Relaxed structures from a DFT study of these cases:
- rutile TiO2 with 2 Sc for Ti and 1 Mo for Ti in 8 formula units; lowest arrangement found, stress-free
- anatase TiO2 with 2 Sc for Ti and 1 Mo for Ti in 8 formula units; lowest arrangement found, stress-free
- α-PbO2-type TiO2 with 2 Sc for Ti and 1 Mo for Ti in 8 formula units; lowest arrangement found, stress-free

They can include metastable forms, forms that only their symmetry keeps from distorting, and reference structures, such as a clean host or a free molecule. Many lattices were held, and may come from another functional. Learned potentials proposed many of the starting structures, and made any amorphous part.

A crystal, started in the rutile structure (MoSc2Ti5O16), loosely relaxed in PBEsol with the lattice free:
{"group": "Cm", "cell": {"a": 13.855, "b": 6.432, "c": 6.767, "beta": 119.23}, "sites": [["Mo", "2a", 0.0017, 0, 0.964], ["O", "2a", 0.1205, 0, 0.9246], ["O", "2a", 0.1271, 0.5, 0.8188], ["O", "2a", 0.129, 0, 0.3052], ["O", "2a", 0.1304, 0.5, 0.4513], ["O", "2a", 0.379, 0, 0.1874], ["O", "2a", 0.3805, 0, 0.5753], ["O", "2a", 0.3818, 0.5, 0.0678], ["O", "2a", 0.3838, 0.5, 0.6892], ["O", "4b", 0.2623, 0.299, 0.257], ["O", "4b", 0.2626, 0.2015, 0.7655], ["O", "4b", 0.4957, 0.2992, 0.4898], ["O", "4b", 0.497, 0.2055, 0.0003], ["Sc", "2a", 0.1271, 0, 0.6048], ["Sc", "2a", 0.1331, 0.5, 0.1459], ["Ti", "2a", 0.0029, 0.5, 0.513], ["Ti", "2a", 0.2417, 0.5, 0.7527], ["Ti", "2a", 0.262, 0, "7/24"], ["Ti", "2a", 0.3736, 0, 0.9119], ["Ti", "2a", 0.3794, 0.5, 0.3357]]}

A crystal, started in the rutile structure (MoSc2Ti5O16), relaxed in PBEsol with the lattice free:
{"group": "Imm2", "cell": {"a": 6.449, "b": 12.119, "c": 6.765}, "sites": [["Mo", "2a", 0, 0, 0.5441], ["O", "4c", 0.1932, 0, 0.0102], ["O", "4c", 0.2144, 0.5, 0.986], ["O", "4d", 0, 0.1177, 0.6987], ["O", "4d", 0, 0.1287, 0.3135], ["O", "4d", 0, 0.3756, 0.6778], ["O", "4d", 0, 0.3804, 0.3028], ["O", "8e", 0.1999, 0.2385, 0.9995], ["Sc", "4d", 0, 0.3693, 0.9845], ["Ti", "2b", 0, 0.5, 0.5107], ["Ti", "4d", 0, 0.1235, 0.0407], ["Ti", "4d", 0, 0.266, 0.4724]]}

A crystal, started in the rutile structure (MoSc2Ti5O16), relaxed in r2SCAN+rVV10 with the lattice free:
{"group": "Imm2", "cell": {"a": 6.443, "b": 12.161, "c": 6.751}, "sites": [["Mo", "2a", 0, 0, 0.5454], ["O", "4c", 0.1932, 0, 0.0098], ["O", "4c", 0.2153, 0.5, 0.986], ["O", "4d", 0, 0.1179, 0.6987], ["O", "4d", 0, 0.129, 0.3131], ["O", "4d", 0, 0.376, 0.678], ["O", "4d", 0, 0.3802, 0.3025], ["O", "8e", 0.2002, 0.2385, 0.9995], ["Sc", "4d", 0, 0.3693, 0.9848], ["Ti", "2b", 0, 0.5, 0.5099], ["Ti", "4d", 0, 0.1235, 0.0402], ["Ti", "4d", 0, 0.2661, 0.4731]]}

A crystal, started in the rutile structure (MoSc2Ti5O16), relaxed in LDA with the lattice free:
{"group": "Imm2", "cell": {"a": 6.412, "b": 12.0, "c": 6.668}, "sites": [["Mo", "2a", 0, 0, 0.5425], ["O", "4c", 0.1937, 0, 0.0073], ["O", "4c", 0.2138, 0.5, 0.9881], ["O", "4d", 0, 0.1198, 0.6987], ["O", "4d", 0, 0.1267, 0.3134], ["O", "4d", 0, 0.3755, 0.6793], ["O", "4d", 0, 0.3799, 0.303], ["O", "8e", 0.2003, 0.2387, 0.9995], ["Sc", "4d", 0, 0.3695, 0.9864], ["Ti", "2b", 0, 0.5, 0.5083], ["Ti", "4d", 0, 0.1234, 0.0365], ["Ti", "4d", 0, 0.2644, 0.4758]]}

A crystal, started in the columbite structure (MoSc2Ti5O16), loosely relaxed in PBEsol with the lattice free:
{"group": "C2", "cell": {"a": 9.257, "b": 11.15, "c": 4.966, "beta": 91.31}, "sites": [["Mo", "2a", 0, 0.9117, 0], ["O", "4c", 0.1099, 0.9389, 0.3208], ["O", "4c", 0.1137, 0.562, 0.831], ["O", "4c", 0.1177, 0.0546, 0.8471], ["O", "4c", 0.1202, 0.4424, 0.3508], ["O", "4c", 0.1263, 0.8127, 0.8417], ["O", "4c", 0.1315, 0.6877, 0.3339], ["O", "4c", 0.1448, 0.3003, 0.8104], ["O", "4c", 0.148, 0.1998, 0.3048], ["Sc", "2a", 0, 0.4113, 0], ["Sc", "2b", 0, 0.0961, 0.5], ["Ti", "2b", 0, 0.5864, 0.5], ["Ti", "4c", 0.2395, 0.3304, 0.5007], ["Ti", "4c", 0.2458, 0.658, 0.013]]}

A crystal, started in the columbite structure (MoSc2Ti5O16), loosely relaxed in PBEsol with the lattice free:
{"group": "C2", "cell": {"a": 9.26, "b": 11.157, "c": 4.949, "beta": 90.81}, "sites": [["Mo", "2b", 0, 0.5905, 0.5], ["O", "4c", 0.1036, 0.5535, 0.19], ["O", "4c", 0.1041, 0.0526, 0.1802], ["O", "4c", 0.1164, 0.4441, 0.6762], ["O", "4c", 0.1201, 0.9376, 0.6757], ["O", "4c", 0.1277, 0.6912, 0.6537], ["O", "4c", 0.134, 0.312, 0.1717], ["O", "4c", 0.1355, 0.1947, 0.6411], ["O", "4c", 0.1361, 0.8119, 0.1739], ["Sc", "4c", 0.2405, 0.1645, 0.9919], ["Ti", "2a", 0, 0.406, 0], ["Ti", "2a", 0, 0.9179, 0], ["Ti", "2b", 0, 0.0874, 0.5], ["Ti", "4c", 0.2499, 0.8434, 0.4875]]}

A crystal, started in the columbite structure (1 Mo, 16 O, 2 Sc and 5 Ti atoms), loosely relaxed in PBEsol with the lattice free:
24
Lattice="0.0048 0.0013 4.952 4.6433 5.5871 0.0059 -4.6285 5.5748 -0.0029" pbc="T T T"
O -1.196 2.093 0.439
O -1.041 4.942 0.369
O 3.535 4.964 0.506
O -1.189 7.734 0.47
Mo -0.037 0.983 1.245
Ti 2.341 3.791 1.236
Ti -0.026 6.527 1.243
Ti -2.27 3.846 1.272
O 1.15 2.106 1.988
O -3.509 4.953 2.038
O 1.082 4.89 2.066
O 1.292 7.72 2.111
O -0.938 6.173 2.809
O 3.61 6.273 2.844
O -1.349 8.985 2.795
O -1.227 3.455 2.869
Ti 0.048 4.594 3.671
Sc -2.26 7.406 3.735
Ti 2.2 7.458 3.693
Sc -0.003 10.104 3.737
O 1.102 6.253 4.535
O 1.247 3.49 4.558
O 1.424 8.948 4.637
O -3.667 6.183 4.667

A crystal, started in the columbite structure (1 Mo, 16 O, 2 Sc and 5 Ti atoms), relaxed in PBEsol with the lattice free:
24
Lattice="0.0494 0.0081 4.9561 4.6084 5.5429 0.0548 -4.6581 5.584 -0.0369" pbc="T T T"
O -1.37 7.794 0.203
O -1.206 2.088 0.427
O -1.05 4.899 0.382
O 3.527 4.924 0.524
Sc 0.067 6.584 1.19
Ti -0.139 0.908 1.311
Ti -2.307 3.779 1.281
Ti 2.244 3.808 1.25
O -3.526 4.964 1.954
O 1.267 2.104 2.114
O 1.052 4.903 2.09
O 1.33 7.791 2.239
O -1.368 8.918 2.745
O -1.19 3.499 2.897
O -1.147 6.221 2.935
O 3.604 6.237 2.953
Mo -2.333 7.365 3.645
Sc 0.005 10.053 3.719
Ti 0.032 4.558 3.78
Ti 2.311 7.437 3.8
O 1.118 6.179 4.45
O -3.515 6.296 4.487
O 1.265 3.422 4.555
O 1.355 8.898 4.72

A crystal, started in the columbite structure (1 Mo, 16 O, 2 Sc and 5 Ti atoms), loosely relaxed in r2SCAN+rVV10 with the lattice free:
24
Lattice="0.0526 0.0087 4.961 4.6094 5.5376 0.0585 -4.6606 5.58 -0.0392" pbc="T T T"
O -1.372 7.797 0.183
O -1.201 2.093 0.432
O -1.056 4.908 0.379
O 3.526 4.922 0.525
Sc 0.069 6.603 1.188
Ti -0.141 0.903 1.313
Ti -2.301 3.782 1.283
Ti 2.238 3.808 1.252
O -3.519 4.968 1.962
O 1.263 2.107 2.117
O 1.055 4.908 2.092
O 1.325 7.798 2.262
O -1.368 8.902 2.731
O -1.185 3.492 2.904
O -1.149 6.215 2.929
O 3.602 6.221 2.958
Mo -2.338 7.345 3.642
Sc 0.005 10.022 3.724
Ti 0.037 4.558 3.784
Ti 2.323 7.426 3.808
O 1.129 6.17 4.461
O -3.511 6.283 4.492
O 1.261 3.418 4.559
O 1.351 8.877 4.747

A crystal, started in the columbite structure (1 Mo, 16 O, 2 Sc and 5 Ti atoms), loosely relaxed in LDA with the lattice free:
24
Lattice="0.0559 0.0075 4.9173 4.5769 5.4809 0.0601 -4.6166 5.5136 -0.0437" pbc="T T T"
O -1.353 7.703 0.197
O -1.195 2.074 0.427
O -1.039 4.852 0.381
O 3.505 4.87 0.517
Ti 2.227 3.763 1.231
Sc 0.075 6.527 1.182
Ti -0.126 0.886 1.297
Ti -2.272 3.728 1.269
O -3.491 4.915 1.935
O 1.257 2.083 2.089
O 1.047 4.853 2.073
O 1.321 7.71 2.239
O -1.345 8.804 2.708
O -1.176 3.45 2.877
O -1.119 6.135 2.909
O 3.585 6.155 2.939
Mo -2.311 7.276 3.607
Ti 0.039 4.521 3.745
Sc 0.024 9.918 3.684
Ti 2.318 7.349 3.779
O 1.126 6.096 4.421
O -3.486 6.205 4.449
O 1.263 3.375 4.514
O 1.349 8.785 4.702
